Relaxed structures from a DFT study of O on C's site at the single Shockley stacking fault (4,2) on (0001) in SiC (P63mc)

They can include metastable forms and reference structures, such as a clean host or a free molecule. Learned potentials proposed many of the starting structures, and made any amorphous part.

A guest at one site (C143OSi144), relaxed in r2SCAN:
288
Lattice="9.2357 -5.3322 0 0 10.6644 0 -1.5393 -0.8887 30.214" pbc="T T T"
Si 4.621 -2.665 0
Si 7.7 -2.665 0
Si 0.003 0.001 0
Si 3.082 0.001 0
Si 6.16 0.001 0
Si 1.542 2.667 0
Si 4.621 2.667 0
Si 7.699 2.668 0
Si 0.003 5.334 0
Si 3.082 5.333 0
Si 6.16 5.333 0
Si 1.543 8 0
C 4.628 -2.662 1.893
C 7.706 -2.661 1.893
C 0.009 0.005 1.894
C 3.088 0.005 1.893
C 6.166 0.005 1.893
C 1.548 2.671 1.893
C 4.627 2.671 1.893
C 7.705 2.671 1.894
C 0.009 5.338 1.893
C 3.088 5.337 1.893
C 6.166 5.337 1.894
C 1.549 8.004 1.893
Si 6.168 -3.55 2.518
Si 1.549 -0.883 2.519
Si 4.628 -0.884 2.518
Si 7.707 -0.883 2.518
Si 0.01 1.783 2.519
Si 3.088 1.783 2.519
Si 6.167 1.783 2.519
Si 1.549 4.449 2.518
Si 4.628 4.449 2.519
Si 7.707 4.449 2.519
Si 0.01 7.116 2.518
Si 3.089 7.115 2.518
C 6.175 -3.547 4.406
C 1.555 -0.88 4.407
C 4.634 -0.881 4.406
C 7.713 -0.88 4.406
C 0.016 1.786 4.407
C 3.094 1.786 4.406
C 6.173 1.786 4.406
C 1.554 4.453 4.406
C 4.633 4.452 4.406
C 7.713 4.453 4.408
C 0.016 7.121 4.406
C 3.095 7.119 4.406
Si 7.715 -4.435 5.037
Si 3.095 -1.768 5.034
Si 6.175 -1.769 5.031
Si 1.556 0.898 5.035
Si 4.634 0.897 5.033
Si 7.715 0.899 5.031
Si 0.017 3.563 5.034
Si 3.094 3.564 5.033
Si 6.174 3.564 5.033
Si 1.555 6.232 5.031
Si 4.636 6.231 5.031
Si 0.017 8.899 5.037
C 7.723 -4.433 6.928
C 3.098 -1.764 6.922
C 6.18 -1.767 6.917
C 1.562 0.901 6.923
C 4.64 0.899 6.92
C 7.722 0.902 6.917
C 0.022 3.565 6.922
C 3.099 3.568 6.92
C 6.18 3.568 6.919
C 1.56 6.235 6.917
C 4.643 6.235 6.917
C 0.023 8.903 6.928
Si 4.64 -2.651 7.55
Si 6.185 0.011 7.543
Si 4.642 2.679 7.547
Si 0.025 5.343 7.55
Si 3.102 5.35 7.543
Si 7.718 -2.654 7.556
Si 0.03 0.017 7.569
Si 3.099 0.013 7.556
Si 1.561 2.676 7.556
Si 7.72 2.68 7.553
Si 6.181 5.345 7.553
Si 1.561 8.01 7.556
C 4.643 -2.644 9.442
C 6.195 0.012 9.429
C 4.645 2.681 9.436
C 7.725 2.682 9.446
C 0.032 5.342 9.442
C 6.186 5.348 9.446
C 3.108 5.358 9.429
C 7.72 -2.652 9.451
C 0.042 0.024 9.475
C 3.106 0.015 9.452
C 1.567 2.681 9.452
C 1.564 8.011 9.451
Si 4.655 0.898 10.048
Si 3.105 3.582 10.048
Si 7.726 -4.428 10.081
Si 3.102 -1.762 10.074
Si 6.18 -1.758 10.07
Si 1.593 0.919 10.119
Si 7.731 0.9 10.06
Si 0.026 3.566 10.074
Si 6.182 3.569 10.066
Si 1.568 6.231 10.07
Si 4.645 6.244 10.06
Si 0.028 8.904 10.081
C 4.692 0.883 11.913
C 7.743 0.896 11.944
C 3.111 3.621 11.913
C 4.648 6.256 11.944
C 7.727 -4.429 11.97
C 3.096 -1.763 11.965
C 6.174 -1.756 11.964
C 1.636 0.944 12.047
C 0.021 3.562 11.965
C 6.178 3.566 11.955
C 1.567 6.224 11.964
C 0.028 8.906 11.97
Si 6.179 -3.531 12.585
Si 1.569 -0.867 12.609
Si 4.627 -0.865 12.582
Si 7.716 -0.877 12.585
Si 0.035 1.792 12.609
Si 6.208 1.775 12.563
Si 3.283 1.895 12.595
Si 1.565 4.439 12.582
Si 4.642 4.488 12.563
Si 7.715 4.454 12.587
Si 0.032 7.116 12.585
Si 3.098 7.12 12.585
C 6.212 1.76 14.446
C 4.631 4.499 14.446
C 6.131 -3.529 14.475
C 1.495 -0.944 14.495
C 7.682 -0.893 14.476
C 4.559 -0.831 14.487
C -0.07 1.766 14.495
C 1.56 4.363 14.487
C 7.682 4.435 14.477
C 0.009 7.073 14.475
C 3.068 7.098 14.476
O 2.601 1.501 14.894
Si 4.65 2.684 14.882
Si 4.586 -2.656 15.107
Si 7.651 -2.661 15.111
Si -0.033 -0.02 15.114
Si 6.145 0.01 15.101
Si 7.706 2.65 15.099
Si -0.006 5.299 15.107
Si 3.081 5.316 15.101
Si 6.148 5.348 15.099
Si 1.522 7.956 15.111
Si 2.967 -0.107 15.211
Si 1.391 2.622 15.211
C 4.559 2.632 16.874
C 4.59 -2.678 16.995
C 7.662 -2.675 17.002
C -0.026 -0.016 17.001
C 6.133 -0.011 16.987
C 7.675 2.651 16.983
C -0.023 5.314 16.995
C 3.058 5.316 16.987
C 6.133 5.32 16.983
C 1.515 7.972 17.002
C 3.043 -0.052 17.052
C 1.477 2.66 17.052
Si 7.668 -4.458 17.628
Si 6.126 -1.787 17.628
Si 4.587 0.878 17.598
Si 7.672 0.877 17.619
Si 3.054 3.533 17.598
Si 6.11 3.527 17.571
Si 1.516 6.198 17.628
Si 4.596 6.205 17.619
Si -0.026 8.869 17.628
Si 3.052 -1.817 17.659
Si 1.503 0.867 17.656
Si -0.048 3.551 17.659
C 7.672 -4.457 19.52
C 3.054 -1.802 19.54
C 6.129 -1.789 19.521
C 1.511 0.872 19.537
C 4.593 0.88 19.502
C 7.674 0.875 19.513
C -0.033 3.545 19.54
C 3.059 3.537 19.502
C 6.124 3.535 19.485
C 1.516 6.202 19.521
C 4.595 6.207 19.513
C -0.024 8.872 19.52
Si 3.058 -0.014 20.144
Si 6.132 -0.009 20.137
Si 1.517 2.655 20.144
Si 4.594 2.652 20.133
Si 7.667 2.653 20.131
Si 3.058 5.314 20.137
Si 6.132 5.312 20.131
Si 4.596 -2.684 20.151
Si 7.667 -2.68 20.152
Si -0.027 -0.016 20.151
Si -0.026 5.322 20.151
Si 1.513 7.979 20.152
C 4.601 -2.68 22.035
C 7.676 -2.678 22.035
C -0.02 -0.012 22.034
C 3.063 -0.011 22.031
C 6.138 -0.01 22.026
C 1.523 2.657 22.031
C 4.6 2.655 22.024
C 7.674 2.656 22.023
C -0.02 5.324 22.035
C 3.061 5.319 22.026
C 6.138 5.317 22.023
C 1.519 7.986 22.035
Si 6.14 -3.57 22.664
Si 1.523 -0.899 22.663
Si 4.602 -0.9 22.663
Si 7.677 -0.898 22.663
Si -0.017 1.768 22.663
Si 3.063 1.768 22.661
Si 6.139 1.768 22.659
Si 1.522 4.435 22.663
Si 4.601 4.431 22.659
Si 7.677 4.432 22.661
Si -0.021 7.101 22.664
Si 3.061 7.097 22.663
C 6.146 -3.564 24.556
C 1.529 -0.896 24.556
C 4.607 -0.896 24.556
C 7.684 -0.896 24.556
C -0.011 1.771 24.556
C 3.068 1.771 24.554
C 6.145 1.77 24.553
C 1.528 4.437 24.556
C 4.606 4.436 24.553
C 7.684 4.436 24.555
C -0.014 7.104 24.556
C 3.067 7.102 24.556
Si 4.607 -2.674 25.18
Si 7.686 -2.673 25.18
Si -0.011 -0.007 25.18
Si 3.069 -0.006 25.18
Si 6.146 -0.006 25.181
Si 1.529 2.66 25.18
Si 4.608 2.66 25.18
Si 7.685 2.66 25.181
Si -0.011 5.326 25.18
Si 3.068 5.325 25.181
Si 6.146 5.324 25.181
Si 1.528 7.992 25.18
C 4.613 -2.67 27.068
C 7.692 -2.669 27.068
C -0.005 -0.003 27.068
C 3.074 -0.003 27.068
C 6.152 -0.003 27.068
C 1.535 2.663 27.068
C 4.613 2.663 27.068
C 7.691 2.663 27.068
C -0.005 5.329 27.068
C 3.074 5.329 27.068
C 6.152 5.328 27.068
C 1.535 7.995 27.068
Si 7.693 -4.446 27.695
Si 3.075 -1.78 27.695
Si 6.153 -1.78 27.695
Si 1.536 0.886 27.695
Si 4.614 0.886 27.695
Si 7.693 0.886 27.695
Si -0.004 3.552 27.695
Si 3.075 3.552 27.695
Si 6.153 3.552 27.696
Si 1.536 6.218 27.695
Si 4.614 6.218 27.695
Si -0.004 8.884 27.695
C 7.698 -4.443 29.582
C 3.081 -1.777 29.582
C 6.159 -1.777 29.582
C 1.541 0.889 29.582
C 4.62 0.889 29.583
C 7.698 0.89 29.583
C 0.002 3.555 29.582
C 3.081 3.555 29.583
C 6.159 3.555 29.583
C 1.541 6.222 29.582
C 4.62 6.221 29.583
C 0.002 8.888 29.582

A guest at one site (C143OSi144), relaxed in r2SCAN:
288
Lattice="9.2357 -5.3322 0 0 10.6644 0 -1.5393 -0.8887 30.214" pbc="T T T"
Si 7.686 -2.673 0.002
Si 3.069 -0.006 0.002
Si 6.148 -0.007 0.002
Si 9.226 -0.008 0.002
Si 1.53 2.659 0.002
Si 4.609 2.66 0.001
Si 7.687 2.659 0.002
Si 3.069 5.326 0.002
Si 6.147 5.326 0.002
Si 9.226 5.326 0.002
Si 1.53 7.991 0.002
Si 4.607 7.992 0.002
C 4.612 -2.67 1.896
C 7.691 -2.671 1.896
C -0.006 -0.005 1.896
C 3.073 -0.004 1.896
C 6.152 -0.004 1.896
C 1.534 2.662 1.896
C 4.612 2.662 1.895
C 7.691 2.661 1.896
C -0.005 5.327 1.896
C 3.073 5.328 1.896
C 6.151 5.328 1.896
C 1.534 7.994 1.896
Si 6.152 -3.559 2.52
Si 1.534 -0.893 2.52
Si 4.613 -0.893 2.52
Si 7.691 -0.893 2.52
Si -0.005 1.773 2.52
Si 3.074 1.773 2.52
Si 6.152 1.773 2.52
Si 1.535 4.439 2.52
Si 4.613 4.439 2.52
Si 7.691 4.439 2.52
Si -0.005 7.105 2.52
Si 3.073 7.105 2.52
C 6.156 -3.557 4.409
C 1.538 -0.891 4.408
C 4.617 -0.891 4.409
C 7.695 -0.891 4.409
C -0.001 1.775 4.408
C 3.077 1.775 4.409
C 6.156 1.775 4.409
C 1.538 4.441 4.409
C 4.617 4.441 4.409
C 7.695 4.441 4.408
C -0.001 7.108 4.409
C 3.077 7.108 4.409
Si 7.696 -4.445 5.034
Si 3.078 -1.779 5.034
Si 6.156 -1.779 5.035
Si 1.539 0.887 5.034
Si 4.617 0.887 5.035
Si 7.696 0.887 5.035
Si -0.001 3.553 5.034
Si 3.078 3.553 5.035
Si 6.157 3.553 5.035
Si 1.539 6.219 5.035
Si 4.617 6.219 5.035
Si -0.001 8.885 5.034
C 7.699 -4.443 6.923
C 3.081 -1.777 6.923
C 6.16 -1.777 6.923
C 1.542 0.889 6.923
C 4.621 0.889 6.923
C 7.699 0.889 6.923
C 0.003 3.555 6.923
C 3.082 3.555 6.923
C 6.16 3.555 6.923
C 1.542 6.222 6.923
C 4.621 6.221 6.923
C 0.003 8.888 6.923
Si 4.621 -2.665 7.553
Si 7.7 -2.666 7.553
Si 0.003 0.001 7.554
Si 3.082 0.001 7.553
Si 6.161 0.001 7.553
Si 1.543 2.667 7.553
Si 4.622 2.667 7.554
Si 7.7 2.667 7.554
Si 0.003 5.333 7.553
Si 3.082 5.333 7.553
Si 6.161 5.333 7.554
Si 1.543 8 7.553
C 4.625 -2.663 9.447
C 7.704 -2.664 9.447
C 0.007 0.003 9.448
C 3.086 0.004 9.447
C 6.165 0.002 9.447
C 1.547 2.669 9.447
C 4.627 2.67 9.448
C 7.704 2.669 9.449
C 0.007 5.335 9.447
C 3.086 5.336 9.447
C 6.164 5.335 9.449
C 1.546 8.002 9.447
Si 7.704 -4.441 10.073
Si 3.086 -1.774 10.071
Si 6.166 -1.775 10.07
Si 1.547 0.892 10.071
Si 4.627 0.892 10.071
Si 7.704 0.892 10.072
Si 0.008 3.558 10.071
Si 3.087 3.559 10.071
Si 6.167 3.559 10.075
Si 1.547 6.226 10.07
Si 4.625 6.224 10.072
Si 0.007 8.891 10.073
C 7.708 -4.439 11.962
C 3.09 -1.771 11.96
C 6.171 -1.774 11.957
C 1.551 0.894 11.96
C 4.631 0.894 11.958
C 7.707 0.893 11.961
C 0.012 3.559 11.96
C 3.091 3.562 11.958
C 6.171 3.562 11.966
C 1.55 6.229 11.957
C 4.628 6.226 11.961
C 0.011 8.893 11.962
Si 6.168 -3.55 12.587
Si 1.55 -0.883 12.587
Si 4.634 -0.884 12.58
Si 7.709 -0.885 12.586
Si 0.011 1.782 12.587
Si 3.093 1.784 12.581
Si 6.17 1.783 12.589
Si 4.631 4.45 12.589
Si 1.552 4.453 12.58
Si 7.712 4.451 12.596
Si 0.01 7.115 12.587
Si 3.089 7.117 12.586
C 6.17 -3.55 14.476
C 1.554 -0.882 14.478
C 4.641 -0.885 14.465
C 7.712 -0.885 14.475
C 0.015 1.785 14.478
C 3.095 1.785 14.468
C 6.173 1.786 14.478
C 1.555 4.46 14.465
C 4.634 4.451 14.478
C 7.719 4.455 14.494
C 0.012 7.117 14.476
C 3.091 7.119 14.475
Si 4.633 -2.66 15.1
Si 7.707 -2.662 15.104
Si 0.026 0.014 15.12
Si 3.105 0.001 15.078
Si 6.176 0.007 15.101
Si 1.555 2.687 15.078
Si 4.633 2.674 15.104
Si 7.712 2.674 15.112
Si 0.014 5.34 15.1
Si 3.095 5.343 15.101
Si 6.173 5.34 15.112
Si 1.55 8.004 15.104
C 4.632 -2.658 16.988
C 7.706 -2.665 16.991
C 0.052 0.029 17.045
C 3.118 -0.003 16.96
C 6.179 0.006 16.987
C 1.557 2.7 16.959
C 4.631 2.672 16.993
C 7.714 2.678 16.998
C 0.015 5.338 16.988
C 3.095 5.346 16.987
C 6.177 5.339 16.998
C 1.546 8.004 16.991
Si 1.628 0.939 17.516
Si 3.087 -1.776 17.605
Si 6.169 -1.771 17.625
Si 4.649 0.895 17.624
Si 7.713 0.894 17.628
Si 0.006 3.559 17.605
Si 3.1 3.577 17.624
Si 6.172 3.562 17.63
Si 1.552 6.227 17.625
Si 4.632 6.231 17.628
Si 7.712 -4.436 17.653
Si 0.015 8.895 17.653
O 2.102 1.213 19.171
C 7.659 -4.451 19.532
C 3.055 -1.751 19.496
C 6.16 -1.781 19.517
C 4.658 0.883 19.521
C 7.705 0.868 19.519
C 0.012 3.519 19.496
C 3.095 3.591 19.521
C 6.159 3.554 19.521
C 1.539 6.223 19.517
C 4.606 6.237 19.519
C -0.024 8.857 19.532
Si 4.613 -2.654 20.138
Si 7.694 -2.688 20.143
Si 3.11 0.006 20.119
Si 6.176 -0.011 20.147
Si 1.561 2.688 20.119
Si 4.628 2.67 20.143
Si 0.009 5.32 20.138
Si 3.08 5.352 20.147
Si 1.52 8.005 20.143
Si 7.691 2.655 20.152
Si 6.146 5.331 20.152
Si -0.052 -0.031 20.252
C 4.6 -2.668 22.025
C 7.689 -2.679 22.029
C 3.044 0.012 21.997
C 6.146 -0.013 22.032
C 1.533 2.628 21.996
C 7.677 2.648 22.04
C 4.608 2.659 22.032
C -0.01 5.316 22.025
C 3.063 5.327 22.032
C 6.132 5.323 22.04
C 1.526 7.996 22.029
C -0.068 -0.041 22.128
Si 4.598 -0.892 22.647
Si 1.528 4.426 22.647
Si 6.142 -3.564 22.663
Si 1.505 -0.89 22.666
Si 7.685 -0.904 22.663
Si -0.017 1.747 22.666
Si 3.07 1.771 22.661
Si 6.144 1.763 22.667
Si 4.6 4.437 22.667
Si 7.655 4.418 22.699
Si -0.015 7.099 22.663
Si 3.061 7.105 22.663
C 4.596 -0.897 24.546
C 1.522 4.426 24.545
C 6.141 -3.565 24.558
C 1.525 -0.9 24.56
C 7.68 -0.9 24.556
C -0.016 1.769 24.56
C 3.061 1.766 24.552
C 6.138 1.763 24.56
C 4.597 4.432 24.56
C 7.659 4.42 24.588
C -0.016 7.099 24.558
C 3.062 7.099 24.556
Si 4.601 -2.675 25.178
Si 7.681 -2.676 25.183
Si -0.023 -0.015 25.18
Si 3.06 -0.011 25.182
Si 6.139 -0.012 25.178
Si 7.675 2.65 25.193
Si 1.522 2.654 25.182
Si 4.601 2.655 25.182
Si -0.015 5.32 25.178
Si 3.06 5.32 25.178
Si 6.134 5.32 25.193
Si 1.524 7.988 25.183
C 4.603 -2.674 27.068
C 7.683 -2.675 27.071
C -0.015 -0.01 27.071
C 3.065 -0.008 27.07
C 6.142 -0.011 27.068
C 1.527 2.657 27.07
C 4.604 2.657 27.07
C 7.683 2.651 27.078
C -0.013 5.321 27.068
C 3.062 5.323 27.068
C 6.139 5.326 27.078
C 1.525 7.989 27.071
Si 7.682 -4.452 27.698
Si 3.065 -1.785 27.696
Si 6.143 -1.787 27.696
Si 1.525 0.879 27.696
Si 4.605 0.88 27.696
Si 7.683 0.876 27.698
Si -0.013 3.545 27.696
Si 3.065 3.546 27.696
Si 6.144 3.546 27.699
Si 1.525 6.212 27.696
Si 4.602 6.214 27.698
Si -0.014 8.877 27.698
C 7.686 -4.45 29.586
C 3.068 -1.784 29.584
C 6.147 -1.785 29.585
C 1.53 0.882 29.584
C 4.608 0.882 29.585
C 7.686 0.879 29.586
C -0.01 3.547 29.584
C 3.069 3.548 29.585
C 6.147 3.547 29.586
C 1.529 6.214 29.585
C 4.606 6.215 29.586
C -0.01 8.88 29.586

A guest at one site (C143OSi144), relaxed in r2SCAN:
288
Lattice="9.2357 -5.3322 0 0 10.6644 0 -1.5393 -0.8887 30.214" pbc="T T T"
Si 4.618 -2.667 0.005
Si 7.697 -2.667 0.005
Si 0.001 -0.001 0.005
Si 3.079 -0.001 0.005
Si 6.158 -0.001 0.005
Si 1.54 2.665 0.005
Si 4.618 2.665 0.005
Si 7.697 2.665 0.005
Si 0 5.331 0.005
Si 3.079 5.331 0.005
Si 6.158 5.331 0.005
Si 1.54 7.997 0.005
C 4.618 -2.667 1.893
C 7.697 -2.667 1.893
C 0.001 -0.001 1.893
C 3.079 -0.001 1.893
C 6.158 -0.001 1.893
C 1.54 2.665 1.893
C 4.618 2.665 1.893
C 7.697 2.665 1.893
C 0.001 5.331 1.893
C 3.079 5.331 1.893
C 6.158 5.331 1.893
C 1.54 7.997 1.893
Si 6.158 -3.556 2.521
Si 1.54 -0.89 2.521
Si 4.618 -0.89 2.521
Si 7.697 -0.89 2.521
Si 0.001 1.776 2.521
Si 3.079 1.776 2.522
Si 6.158 1.776 2.521
Si 1.54 4.443 2.521
Si 4.618 4.443 2.521
Si 7.697 4.443 2.521
Si 0.001 7.109 2.521
Si 3.079 7.109 2.521
C 6.158 -3.556 4.403
C 1.54 -0.89 4.404
C 4.619 -0.89 4.404
C 7.697 -0.89 4.403
C 0.001 1.777 4.404
C 3.079 1.777 4.404
C 6.158 1.776 4.403
C 1.54 4.443 4.404
C 4.618 4.443 4.403
C 7.697 4.443 4.404
C 0.001 7.109 4.403
C 3.079 7.109 4.403
Si 7.697 -4.444 5.034
Si 3.079 -1.778 5.034
Si 6.158 -1.778 5.034
Si 1.54 0.888 5.034
Si 4.619 0.888 5.034
Si 7.697 0.888 5.033
Si 0.001 3.554 5.034
Si 3.079 3.554 5.034
Si 6.158 3.554 5.034
Si 1.54 6.22 5.034
Si 4.619 6.22 5.033
Si 0.001 8.886 5.034
C 7.697 -4.445 6.916
C 3.08 -1.778 6.916
C 6.158 -1.778 6.916
C 1.54 0.888 6.916
C 4.619 0.888 6.916
C 7.697 0.888 6.915
C 0.001 3.554 6.916
C 3.079 3.554 6.916
C 6.157 3.554 6.916
C 1.54 6.221 6.916
C 4.619 6.22 6.915
C 0 8.886 6.916
Si 4.619 -2.667 7.551
Si 7.697 -2.667 7.551
Si 0.001 -0.001 7.551
Si 3.079 -0.001 7.551
Si 6.159 -0.001 7.551
Si 1.54 2.665 7.551
Si 4.618 2.665 7.551
Si 7.696 2.665 7.551
Si 0.001 5.332 7.551
Si 3.079 5.332 7.551
Si 6.157 5.331 7.551
Si 1.54 7.998 7.551
C 4.62 -2.668 9.439
C 7.698 -2.667 9.439
C 0.001 -0.001 9.439
C 3.079 -0.001 9.439
C 6.16 -0.002 9.439
C 1.54 2.665 9.439
C 4.617 2.665 9.439
C 7.695 2.664 9.439
C 0.001 5.334 9.439
C 3.079 5.334 9.439
C 6.156 5.33 9.439
C 1.54 7.999 9.439
Si 7.696 -4.446 10.066
Si 3.082 -1.778 10.066
Si 6.16 -1.779 10.068
Si 1.54 0.888 10.069
Si 4.62 0.886 10.066
Si 7.697 0.888 10.069
Si 0.002 3.556 10.066
Si 3.078 3.556 10.066
Si 6.156 3.553 10.068
Si 1.54 6.222 10.068
Si 4.619 6.22 10.069
Si -0.002 8.886 10.066
C 7.694 -4.448 11.947
C 3.084 -1.779 11.947
C 4.622 0.885 11.947
C 0.002 3.559 11.947
C 3.078 3.559 11.947
C -0.004 8.885 11.947
C 6.161 -1.78 11.952
C 1.54 0.888 11.954
C 7.697 0.888 11.956
C 6.155 3.552 11.952
C 1.54 6.224 11.952
C 4.619 6.22 11.956
Si 6.16 -3.555 12.583
Si 1.54 -0.901 12.571
Si 4.621 -0.891 12.579
Si 7.698 -0.892 12.583
Si -0.009 1.782 12.571
Si 3.089 1.782 12.571
Si 6.156 1.777 12.583
Si 1.54 4.446 12.579
Si 4.617 4.441 12.583
Si 7.695 4.442 12.579
Si 0.002 7.111 12.583
Si 3.078 7.111 12.583
C 1.54 -0.922 14.444
C -0.027 1.793 14.444
C 3.107 1.793 14.443
C 6.152 -3.554 14.476
C 4.614 -0.887 14.464
C 7.693 -0.885 14.475
C 6.163 1.778 14.475
C 1.54 4.437 14.464
C 4.622 4.447 14.475
C 7.702 4.446 14.464
C -0.001 7.104 14.476
C 3.081 7.104 14.475
Si 4.614 -2.662 15.09
Si 7.691 -2.663 15.08
Si 0.04 0.022 15.083
Si 3.04 0.022 15.083
Si 6.151 0 15.09
Si 1.54 2.62 15.083
Si 4.624 2.669 15.08
Si 7.702 2.671 15.09
Si 0.003 5.325 15.09
Si 3.077 5.325 15.09
Si 6.165 5.333 15.09
Si 1.54 7.991 15.08
C 4.619 -2.669 16.994
C 7.7 -2.669 16.992
C -0.058 -0.035 16.99
C 3.138 -0.035 16.99
C 6.16 0 16.994
Si 1.54 0.888 16.955
C 1.54 2.733 16.99
C 4.615 2.663 16.992
C 7.696 2.663 16.994
C -0.001 5.333 16.994
C 3.081 5.333 16.994
C 6.156 5.332 16.994
C 1.54 8.001 16.992
Si 7.696 -4.449 17.61
Si 3.084 -1.777 17.61
Si 6.156 -1.777 17.608
Si 4.619 0.882 17.61
Si 7.697 0.888 17.601
Si 0.005 3.558 17.61
Si 3.075 3.558 17.61
Si 6.159 3.555 17.608
Si 1.54 6.218 17.608
Si 4.619 6.22 17.601
Si -0.004 8.888 17.61
C 7.731 -4.436 19.522
C 3.054 -1.753 19.523
C 6.156 -1.777 19.518
C 4.584 0.896 19.523
C 7.697 0.888 19.514
C 0.01 3.52 19.523
C 3.069 3.52 19.523
C 6.159 3.555 19.518
C 1.54 6.218 19.518
C 4.618 6.22 19.514
C 0.025 8.911 19.522
O 1.54 0.888 19.815
Si 4.617 -2.662 20.141
Si 6.153 -0.002 20.141
Si 7.699 2.67 20.141
Si 0.004 5.327 20.141
Si 3.076 5.327 20.141
Si 6.162 5.33 20.141
Si 7.69 -2.663 20.151
Si -0.033 -0.02 20.186
Si 3.112 -0.02 20.186
Si 1.54 2.704 20.186
Si 4.625 2.669 20.151
Si 1.54 7.99 20.151
C 4.616 -2.666 22.032
C 7.694 -2.666 22.038
C 0.003 0 22.043
C 3.077 0 22.043
C 6.156 0.001 22.032
C 1.54 2.662 22.043
C 4.621 2.667 22.038
C 7.699 2.666 22.032
C 0 5.329 22.032
C 3.079 5.329 22.032
C 6.159 5.333 22.032
C 1.54 7.994 22.038
Si 6.155 -3.556 22.668
Si 1.54 -0.9 22.68
Si 4.626 -0.894 22.674
Si 7.695 -0.888 22.668
Si -0.008 1.781 22.68
Si 3.088 1.781 22.679
Si 6.16 1.777 22.668
Si 4.62 4.444 22.668
Si 7.689 4.438 22.674
Si 1.54 4.451 22.674
Si 0 7.106 22.668
Si 3.08 7.106 22.668
C 6.157 -3.556 24.559
C 1.54 -0.89 24.563
C 4.618 -0.89 24.561
C 7.696 -0.889 24.559
C 0 1.777 24.563
C 3.079 1.777 24.563
C 6.159 1.777 24.559
C 1.54 4.442 24.561
C 4.619 4.443 24.559
C 7.697 4.443 24.561
C 0 7.108 24.559
C 3.079 7.108 24.559
Si 4.618 -2.668 25.189
Si 7.694 -2.666 25.189
Si 0 -0.001 25.191
Si 3.08 -0.001 25.191
Si 6.158 0 25.189
Si 1.54 2.666 25.191
Si 4.621 2.666 25.189
Si 7.697 2.664 25.189
Si -0.001 5.331 25.189
Si 3.08 5.331 25.188
Si 6.157 5.332 25.189
Si 1.54 7.994 25.189
C 4.618 -2.667 27.071
C 7.697 -2.667 27.071
C 0 -0.001 27.072
C 3.079 -0.001 27.072
C 6.157 -0.001 27.071
C 1.54 2.665 27.072
C 4.619 2.665 27.071
C 7.697 2.665 27.071
C 0 5.331 27.071
C 3.079 5.331 27.071
C 6.158 5.331 27.071
C 1.54 7.997 27.071
Si 7.697 -4.444 27.702
Si 3.079 -1.779 27.702
Si 6.157 -1.778 27.701
Si 1.54 0.888 27.702
Si 4.619 0.888 27.702
Si 7.697 0.888 27.701
Si 0 3.554 27.702
Si 3.08 3.554 27.702
Si 6.158 3.554 27.701
Si 1.54 6.219 27.701
Si 4.618 6.22 27.701
Si 0.001 8.885 27.702
C 7.697 -4.444 29.584
C 3.079 -1.778 29.584
C 6.158 -1.778 29.584
C 1.54 0.888 29.584
C 4.618 0.888 29.584
C 7.697 0.888 29.583
C 0.001 3.554 29.584
C 3.079 3.554 29.584
C 6.158 3.554 29.584
C 1.54 6.22 29.584
C 4.618 6.22 29.583
C 0.001 8.886 29.584
